Relaxed structures: P63/mmc Cr2AlC(0001) on R3m InSe(0001)

13 cells of Cr2AlC(0001) on 7 of InSe(0001), with [52-70] along [41-50]; the film is strained by +4.5% and +4.5% in the plane and −3.6% along its normal. The learned potential PET-MAD placed the film on the substrate, for up to three pairs of terminations. DFT then relaxed up to 6 Å on each side of the interface, with the rest of the substrate held and the rest of the film rigid, and the same atoms of each slab alone.

The interface (26 Al, 26 C, 52 Cr, 42 In and 42 Se atoms), relaxed in r2SCAN+rVV10:
188
Lattice="-2.011 10.4495 0 -8.044 -6.9663 0 0 0 48" pbc="T T F"
Se -8.039 -6.96 6.637
Se -6.028 -3.477 6.637
Se -8.039 0.006 6.637
Se -4.017 0.006 6.637
Se -6.028 3.489 6.637
Se -2.006 3.489 6.637
Se -4.017 6.972 6.637
In -8.039 -4.638 7.91
In -6.028 -1.155 7.91
In -2.006 -1.155 7.91
In -8.039 2.328 7.91
In -4.017 2.328 7.91
In -6.028 5.812 7.91
In -2.006 5.812 7.91
In -8.044 -4.644 10.705
In -6.033 -1.161 10.705
In -2.011 -1.161 10.705
In -8.044 2.322 10.705
In -4.022 2.322 10.705
In -6.033 5.805 10.705
In -2.011 5.805 10.705
Se -6.033 -3.483 11.976
Se -8.044 0 11.976
Se -4.022 0 11.976
Se 0 0 11.976
Se -6.033 3.483 11.976
Se -2.011 3.483 11.976
Se -4.022 6.966 11.976
Se -8.044 -4.644 15.08
Se -6.033 -1.161 15.08
Se -2.011 -1.161 15.08
Se -8.044 2.322 15.08
Se -4.022 2.322 15.08
Se -6.033 5.805 15.08
Se -2.011 5.805 15.08
In -8.044 -2.322 16.35
In -4.022 -2.322 16.35
In -6.033 1.161 16.35
In -2.011 1.161 16.35
In -8.044 4.644 16.35
In -4.022 4.644 16.35
In -2.011 8.127 16.35
In -8.044 -2.322 19.138
In -4.022 -2.322 19.138
In -6.033 1.161 19.138
In -2.011 1.161 19.138
In -8.044 4.644 19.138
In -4.022 4.644 19.138
In -2.011 8.127 19.138
Se -8.044 -4.644 20.408
Se -6.033 -1.161 20.408
Se -2.011 -1.161 20.408
Se -8.044 2.322 20.408
Se -4.022 2.322 20.408
Se -6.033 5.805 20.408
Se -2.011 5.805 20.408
Se -8.044 -2.322 23.512
Se -4.022 -2.322 23.512
Se -6.033 1.161 23.512
Se -2.011 1.161 23.512
Se -8.044 4.644 23.512
Se -4.022 4.644 23.512
Se -2.011 8.127 23.512
In -10.048 3.482 24.724
In -2.029 3.482 24.742
In -6.035 -3.494 24.832
In -8.048 -0.026 24.785
In -6 3.528 24.799
In -4.056 7.037 24.85
In -4.053 0.04 24.861
In -3.342 -1.615 27.122
In -7.297 0.494 27.441
In -3.148 5.806 27.384
In -2.006 2.568 27.462
In -9.901 3.074 27.494
In -6.168 3.04 27.565
In -5.856 -3.177 27.777
Se -1.622 7.654 28.728
Se -2.054 0.17 28.831
Se -8.02 4.415 28.968
Se -8.274 -3.21 29.111
Se -5.711 -0.588 29.336
Se -3.984 3.444 29.286
Se -5.224 6.606 29.272
Cr -1.429 -0.027 31.149
Cr -8.438 3.244 31.118
Cr -3.901 5.257 31.101
Cr -6.716 5.594 31.102
Cr -2.087 7.715 31.108
Cr -7.736 -4.516 31.154
Cr -3.061 -2.505 31.222
Cr -6 -2.129 31.215
Cr -8.905 -2.008 31.17
Cr -4.365 0.17 31.227
Cr -7.133 0.403 31.168
Cr -2.679 2.646 31.233
Cr -5.446 2.889 31.214
C -7.875 -6.271 32.028
C -8.59 1.485 31.996
C -2.281 6.005 32.017
C -6.147 -3.882 32.079
C -2.782 0.916 32.143
C -6.898 3.89 32.085
C -3.494 8.699 32.062
C -4.448 -1.503 32.209
C -7.401 -1.232 32.184
C -5.692 1.186 32.19
C -1.081 3.334 32.179
C -5.219 6.27 32.196
C -3.997 3.621 32.254
Cr -8.795 -0.223 33.116
Cr -7.109 2.183 33.119
Cr -8.319 4.868 33.109
Cr -3.626 6.997 33.124
Cr -1.954 9.433 33.082
Cr -4.628 -3.206 33.174
Cr -7.544 -2.925 33.199
Cr -2.881 -0.777 33.173
Cr -1.199 1.632 33.154
Cr -4.147 1.879 33.218
Cr -2.445 4.366 33.172
Cr -5.406 4.599 33.181
Cr -5.854 -0.509 33.252
Al -7.701 -4.636 35.199
Al -3.044 -2.485 35.201
Al -6.002 -2.224 35.224
Al -8.941 -1.9 35.202
Al -1.339 -0.067 35.196
Al -4.271 0.198 35.225
Al -7.276 0.506 35.202
Al -2.578 2.636 35.209
Al -5.565 2.882 35.212
Al -8.486 3.168 35.182
Al -3.832 5.321 35.206
Al -6.806 5.559 35.209
Al -2.13 7.731 35.183
Cr -4.609 -3.184 37.24
Cr -7.548 -2.916 37.24
Cr -2.907 -0.773 37.24
Cr -5.846 -0.505 37.24
Cr -8.785 -0.237 37.24
Cr -1.205 1.639 37.24
Cr -4.144 1.907 37.24
Cr -7.084 2.174 37.24
Cr -2.443 4.318 37.24
Cr -5.382 4.586 37.24
Cr -8.321 4.854 37.24
Cr -3.68 6.997 37.24
Cr -1.979 9.409 37.24
C -7.858 -6.312 38.263
C -6.157 -3.901 38.263
C -4.455 -1.489 38.263
C -7.394 -1.221 38.263
C -2.753 0.922 38.263
C -5.692 1.19 38.263
C -8.632 1.458 38.263
C -1.052 3.333 38.263
C -3.991 3.602 38.263
C -6.93 3.869 38.263
C -2.289 6.013 38.263
C -5.228 6.281 38.263
C -3.527 8.692 38.263
Cr -7.703 -4.614 39.264
Cr -3.062 -2.471 39.264
Cr -6.001 -2.203 39.264
Cr -8.94 -1.935 39.264
Cr -1.36 -0.06 39.264
Cr -4.3 0.208 39.264
Cr -7.239 0.476 39.264
Cr -2.598 2.62 39.264
Cr -5.537 2.888 39.264
Cr -8.476 3.156 39.264
Cr -3.836 5.299 39.264
Cr -6.775 5.567 39.264
Cr -2.134 7.711 39.264
Al -4.615 -3.185 41.366
Al -7.554 -2.917 41.366
Al -2.913 -0.774 41.366
Al -5.852 -0.506 41.366
Al -8.792 -0.238 41.366
Al -1.212 1.637 41.366
Al -4.151 1.905 41.366
Al -7.09 2.173 41.366
Al -2.449 4.317 41.366
Al -5.388 4.585 41.366
Al -8.328 4.853 41.366
Al -3.687 6.996 41.366
Al -1.985 9.408 41.366

The strained slab of P63/mmc Cr2AlC(0001) alone (26 Al, 26 C and 52 Cr atoms), relaxed in r2SCAN+rVV10:
104
Lattice="-2.011 10.4495 0 -8.044 -6.9663 0 0 0 24" pbc="T T F"
Cr -7.733 -4.639 6.902
Cr -3.092 -2.495 6.902
Cr -6.031 -2.228 6.902
Cr -8.97 -1.96 6.902
Cr -1.391 -0.084 6.902
Cr -4.33 0.184 6.902
Cr -7.269 0.452 6.902
Cr -2.628 2.595 6.902
Cr -5.567 2.863 6.902
Cr -8.506 3.131 6.902
Cr -3.865 5.275 6.902
Cr -6.805 5.543 6.902
Cr -2.164 7.686 6.902
C -7.887 -6.337 7.846
C -6.185 -3.925 7.846
C -4.483 -1.514 7.846
C -7.423 -1.246 7.846
C -2.782 0.898 7.846
C -5.721 1.166 7.846
C -8.66 1.434 7.846
C -1.08 3.309 7.846
C -4.019 3.577 7.846
C -6.959 3.845 7.846
C -2.318 5.988 7.846
C -5.257 6.256 7.846
C -3.555 8.668 7.846
Cr -4.637 -3.211 8.892
Cr -7.576 -2.943 8.892
Cr -2.936 -0.8 8.892
Cr -5.875 -0.532 8.892
Cr -8.814 -0.264 8.892
Cr -1.234 1.611 8.892
Cr -4.173 1.879 8.892
Cr -7.112 2.147 8.892
Cr -2.471 4.291 8.892
Cr -5.411 4.559 8.892
Cr -8.35 4.827 8.892
Cr -3.709 6.97 8.892
Cr -2.007 9.382 8.892
Al -7.732 -4.638 10.932
Al -3.091 -2.495 10.932
Al -6.03 -2.227 10.932
Al -8.969 -1.959 10.932
Al -1.389 -0.083 10.932
Al -4.329 0.185 10.932
Al -7.268 0.453 10.932
Al -2.627 2.596 10.932
Al -5.566 2.864 10.932
Al -8.505 3.132 10.932
Al -3.865 5.276 10.932
Al -6.804 5.543 10.932
Al -2.163 7.687 10.932
Cr -4.636 -3.211 12.969
Cr -7.576 -2.943 12.969
Cr -2.935 -0.799 12.969
Cr -5.874 -0.531 12.969
Cr -8.813 -0.263 12.969
Cr -1.233 1.612 12.969
Cr -4.172 1.88 12.969
Cr -7.111 2.148 12.969
Cr -2.471 4.292 12.969
Cr -5.41 4.56 12.969
Cr -8.349 4.828 12.969
Cr -3.708 6.971 12.969
Cr -2.007 9.382 12.969
C -7.886 -6.338 13.992
C -6.184 -3.927 13.992
C -4.483 -1.516 13.992
C -7.422 -1.248 13.992
C -2.781 0.896 13.992
C -5.72 1.164 13.992
C -8.659 1.432 13.992
C -1.079 3.307 13.992
C -4.019 3.575 13.992
C -6.958 3.843 13.992
C -2.317 5.987 13.992
C -5.256 6.254 13.992
C -3.555 8.666 13.992
Cr -7.731 -4.641 14.993
Cr -3.09 -2.497 14.993
Cr -6.029 -2.229 14.993
Cr -8.968 -1.961 14.993
Cr -1.388 -0.086 14.993
Cr -4.327 0.182 14.993
Cr -7.267 0.45 14.993
Cr -2.626 2.593 14.993
Cr -5.565 2.861 14.993
Cr -8.504 3.129 14.993
Cr -3.863 5.273 14.993
Cr -6.802 5.541 14.993
Cr -2.162 7.684 14.993
Al -4.643 -3.212 17.095
Al -7.582 -2.944 17.095
Al -2.941 -0.8 17.095
Al -5.88 -0.532 17.095
Al -8.819 -0.264 17.095
Al -1.24 1.611 17.095
Al -4.179 1.879 17.095
Al -7.118 2.147 17.095
Al -2.477 4.29 17.095
Al -5.416 4.558 17.095
Al -8.355 4.826 17.095
Al -3.715 6.97 17.095
Al -2.013 9.381 17.095

The interface (26 Al, 26 C, 52 Cr, 42 In and 42 Se atoms), relaxed in r2SCAN+rVV10:
188
Lattice="-2.011 10.4495 0 -8.044 -6.9663 0 0 0 48" pbc="T T F"
Se -8.039 -6.96 6.724
Se -6.028 -3.477 6.724
Se -8.039 0.006 6.724
Se -4.017 0.006 6.724
Se -6.028 3.489 6.724
Se -2.006 3.489 6.724
Se -4.017 6.972 6.724
In -8.039 -4.638 7.998
In -6.028 -1.155 7.998
In -2.006 -1.155 7.998
In -8.039 2.328 7.998
In -4.017 2.328 7.998
In -6.028 5.812 7.998
In -2.006 5.812 7.998
In -8.044 -4.644 10.793
In -6.033 -1.161 10.793
In -2.011 -1.161 10.793
In -8.044 2.322 10.793
In -4.022 2.322 10.793
In -6.033 5.805 10.793
In -2.011 5.805 10.793
Se -6.033 -3.483 12.064
Se -8.044 0 12.064
Se -4.022 0 12.064
Se 0 0 12.064
Se -6.033 3.483 12.064
Se -2.011 3.483 12.064
Se -4.022 6.966 12.064
Se -8.044 -4.644 15.168
Se -6.033 -1.161 15.168
Se -2.011 -1.161 15.168
Se -8.044 2.322 15.168
Se -4.022 2.322 15.168
Se -6.033 5.805 15.168
Se -2.011 5.805 15.168
In -8.044 -2.322 16.438
In -4.022 -2.322 16.438
In -6.033 1.161 16.438
In -2.011 1.161 16.438
In -8.044 4.644 16.438
In -4.022 4.644 16.438
In -2.011 8.127 16.438
In -8.044 -2.322 19.226
In -4.022 -2.322 19.226
In -6.033 1.161 19.226
In -2.011 1.161 19.226
In -8.044 4.644 19.226
In -4.022 4.644 19.226
In -2.011 8.127 19.226
Se -8.044 -4.644 20.496
Se -6.033 -1.161 20.496
Se -2.011 -1.161 20.496
Se -8.044 2.322 20.496
Se -4.022 2.322 20.496
Se -6.033 5.805 20.496
Se -2.011 5.805 20.496
Se -8.044 -2.322 23.6
Se -4.022 -2.322 23.6
Se -6.033 1.161 23.6
Se -2.011 1.161 23.6
Se -8.044 4.644 23.6
Se -4.022 4.644 23.6
Se -2.011 8.127 23.6
In -8.047 -6.939 24.908
In -6.054 -3.477 24.932
In -8.054 -0.001 24.903
In -4.038 -0.008 24.911
In -6.029 3.491 24.9
In -1.995 3.481 24.938
In -4.015 6.972 24.925
In -8.064 2.394 27.023
In -2.001 -1.04 27.101
In -4.076 2.334 27.084
In -6.124 5.884 27.105
In -8.108 -4.613 27.25
In -6.134 -1.012 27.157
In -2.009 5.884 27.17
Se -6.176 -3.378 28.96
Se -2.108 3.57 28.959
Se -4.14 0.109 29.248
Se -8.16 0.24 29.176
Se -10.023 3.472 29.156
Se -6.076 3.492 29.31
Se -4.223 7.214 29.428
Al -6.258 1.572 31.219
Al -9.185 1.801 31.226
Al -6.662 -3.534 31.287
Al -4.96 -1.084 31.31
Al -7.961 -0.832 31.316
Al -0.367 0.939 31.319
Al -3.326 1.212 31.314
Al -1.647 3.677 31.287
Al -4.587 3.928 31.297
Al -7.447 4.206 31.288
Al -2.067 -1.499 31.39
Al -2.91 6.396 31.389
Al -5.726 6.663 31.379
Cr -6.861 -5.257 33.179
Cr -5.147 -2.826 33.22
Cr -8.104 -2.573 33.167
Cr -6.388 -0.157 33.195
Cr -9.359 0.111 33.228
Cr -1.762 1.969 33.185
Cr -4.7 2.249 33.202
Cr -7.654 2.511 33.19
Cr -3.015 4.664 33.208
Cr -5.935 4.941 33.23
Cr -2.539 9.729 33.249
Cr -3.448 -0.446 33.266
Cr -4.238 7.337 33.352
C -5.325 -4.535 34.242
C -8.257 -4.272 34.213
C -6.559 -1.853 34.226
C -7.794 0.819 34.234
C -3.156 2.958 34.232
C -6.1 3.229 34.238
C -9.03 3.495 34.238
C -1.452 5.371 34.232
C -3.622 -2.123 34.306
C -1.908 0.282 34.262
C -4.853 0.556 34.25
C -4.397 5.633 34.291
C -2.683 8.05 34.302
Cr -6.722 -3.554 35.245
Cr -7.943 -0.885 35.249
Cr -6.25 1.534 35.248
Cr -1.602 3.672 35.243
Cr -2.063 -1.396 35.321
Cr -5.026 -1.139 35.275
Cr -0.361 1.011 35.256
Cr -3.303 1.28 35.266
Cr -9.172 1.799 35.274
Cr -4.549 3.935 35.263
Cr -7.494 4.209 35.253
Cr -2.823 6.327 35.3
Cr -5.816 6.616 35.304
Al -6.868 -5.254 37.302
Al -5.166 -2.842 37.302
Al -8.105 -2.574 37.302
Al -3.465 -0.431 37.302
Al -6.404 -0.163 37.302
Al -9.343 0.105 37.302
Al -1.763 1.981 37.302
Al -4.702 2.249 37.302
Al -7.641 2.517 37.302
Al -3.001 4.66 37.302
Al -5.94 4.928 37.302
Al -4.238 7.339 37.302
Al -2.537 9.751 37.302
Cr -6.708 -3.556 39.36
Cr -2.067 -1.413 39.36
Cr -5.006 -1.145 39.36
Cr -7.945 -0.877 39.36
Cr -0.365 0.999 39.36
Cr -3.304 1.267 39.36
Cr -6.244 1.535 39.36
Cr -9.183 1.803 39.36
Cr -1.603 3.678 39.36
Cr -4.542 3.946 39.36
Cr -7.481 4.214 39.36
Cr -2.84 6.357 39.36
Cr -5.779 6.625 39.36
C -5.317 -4.539 40.406
C -8.256 -4.271 40.406
C -3.616 -2.128 40.406
C -6.555 -1.86 40.406
C -1.914 0.284 40.406
C -4.853 0.552 40.406
C -7.792 0.82 40.406
C -3.152 2.963 40.406
C -6.091 3.231 40.406
C -9.03 3.499 40.406
C -1.45 5.375 40.406
C -4.389 5.642 40.406
C -2.687 8.054 40.406
Cr -6.864 -5.255 41.309
Cr -5.162 -2.843 41.309
Cr -8.101 -2.575 41.309
Cr -3.46 -0.432 41.309
Cr -6.399 -0.164 41.309
Cr -9.339 0.104 41.309
Cr -1.759 1.98 41.309
Cr -4.698 2.248 41.309
Cr -7.637 2.515 41.309
Cr -2.996 4.659 41.309
Cr -5.935 4.927 41.309
Cr -4.234 7.338 41.309
Cr -2.532 9.75 41.309

The strained slab of P63/mmc Cr2AlC(0001) alone (26 Al, 26 C and 52 Cr atoms), relaxed in r2SCAN+rVV10:
104
Lattice="-2.011 10.4495 0 -8.044 -6.9663 0 0 0 24" pbc="T T F"
Al -6.718 -3.522 6.983
Al -2.077 -1.379 6.983
Al -5.016 -1.111 6.983
Al -7.955 -0.843 6.983
Al -0.375 1.032 6.983
Al -3.315 1.3 6.983
Al -6.254 1.568 6.983
Al -9.193 1.836 6.983
Al -1.613 3.712 6.983
Al -4.552 3.98 6.983
Al -7.491 4.248 6.983
Al -2.85 6.391 6.983
Al -5.79 6.659 6.983
Cr -6.874 -5.216 9.007
Cr -5.172 -2.804 9.007
Cr -8.111 -2.537 9.007
Cr -3.471 -0.393 9.007
Cr -6.41 -0.125 9.007
Cr -9.349 0.143 9.007
Cr -1.769 2.018 9.007
Cr -4.708 2.286 9.007
Cr -7.647 2.554 9.007
Cr -3.007 4.698 9.007
Cr -5.946 4.966 9.007
Cr -4.244 7.377 9.007
Cr -2.542 9.788 9.007
C -5.326 -4.503 10.028
C -8.265 -4.235 10.028
C -3.625 -2.092 10.028
C -6.564 -1.824 10.028
C -1.923 0.32 10.028
C -4.862 0.588 10.028
C -7.801 0.856 10.028
C -3.161 2.999 10.028
C -6.1 3.267 10.028
C -9.039 3.535 10.028
C -1.459 5.411 10.028
C -4.398 5.679 10.028
C -2.696 8.09 10.028
Cr -6.718 -3.522 11.048
Cr -2.078 -1.379 11.048
Cr -5.017 -1.111 11.048
Cr -7.956 -0.843 11.048
Cr -0.376 1.033 11.048
Cr -3.315 1.301 11.048
Cr -6.254 1.568 11.048
Cr -9.193 1.836 11.048
Cr -1.613 3.712 11.048
Cr -4.553 3.98 11.048
Cr -7.492 4.248 11.048
Cr -2.851 6.391 11.048
Cr -5.79 6.659 11.048
Al -6.876 -5.218 13.084
Al -5.174 -2.807 13.084
Al -8.113 -2.539 13.084
Al -3.473 -0.396 13.084
Al -6.412 -0.128 13.084
Al -9.351 0.14 13.084
Al -1.771 2.016 13.084
Al -4.71 2.284 13.084
Al -7.649 2.552 13.084
Al -3.009 4.695 13.084
Al -5.948 4.963 13.084
Al -4.246 7.374 13.084
Al -2.545 9.786 13.084
Cr -6.716 -3.521 15.142
Cr -2.075 -1.378 15.142
Cr -5.014 -1.11 15.142
Cr -7.953 -0.842 15.142
Cr -0.373 1.034 15.142
Cr -3.312 1.302 15.142
Cr -6.252 1.57 15.142
Cr -9.191 1.838 15.142
Cr -1.611 3.713 15.142
Cr -4.55 3.981 15.142
Cr -7.489 4.249 15.142
Cr -2.848 6.393 15.142
Cr -5.788 6.66 15.142
C -5.325 -4.504 16.188
C -8.264 -4.236 16.188
C -3.624 -2.093 16.188
C -6.563 -1.825 16.188
C -1.922 0.319 16.188
C -4.861 0.587 16.188
C -7.8 0.855 16.188
C -3.159 2.998 16.188
C -6.099 3.266 16.188
C -9.038 3.534 16.188
C -1.458 5.41 16.188
C -4.397 5.678 16.188
C -2.695 8.089 16.188
Cr -6.872 -5.219 17.091
Cr -5.17 -2.808 17.091
Cr -8.109 -2.54 17.091
Cr -3.468 -0.397 17.091
Cr -6.407 -0.129 17.091
Cr -9.347 0.139 17.091
Cr -1.767 2.015 17.091
Cr -4.706 2.283 17.091
Cr -7.645 2.551 17.091
Cr -3.004 4.694 17.091
Cr -5.943 4.962 17.091
Cr -4.242 7.373 17.091
Cr -2.54 9.785 17.091
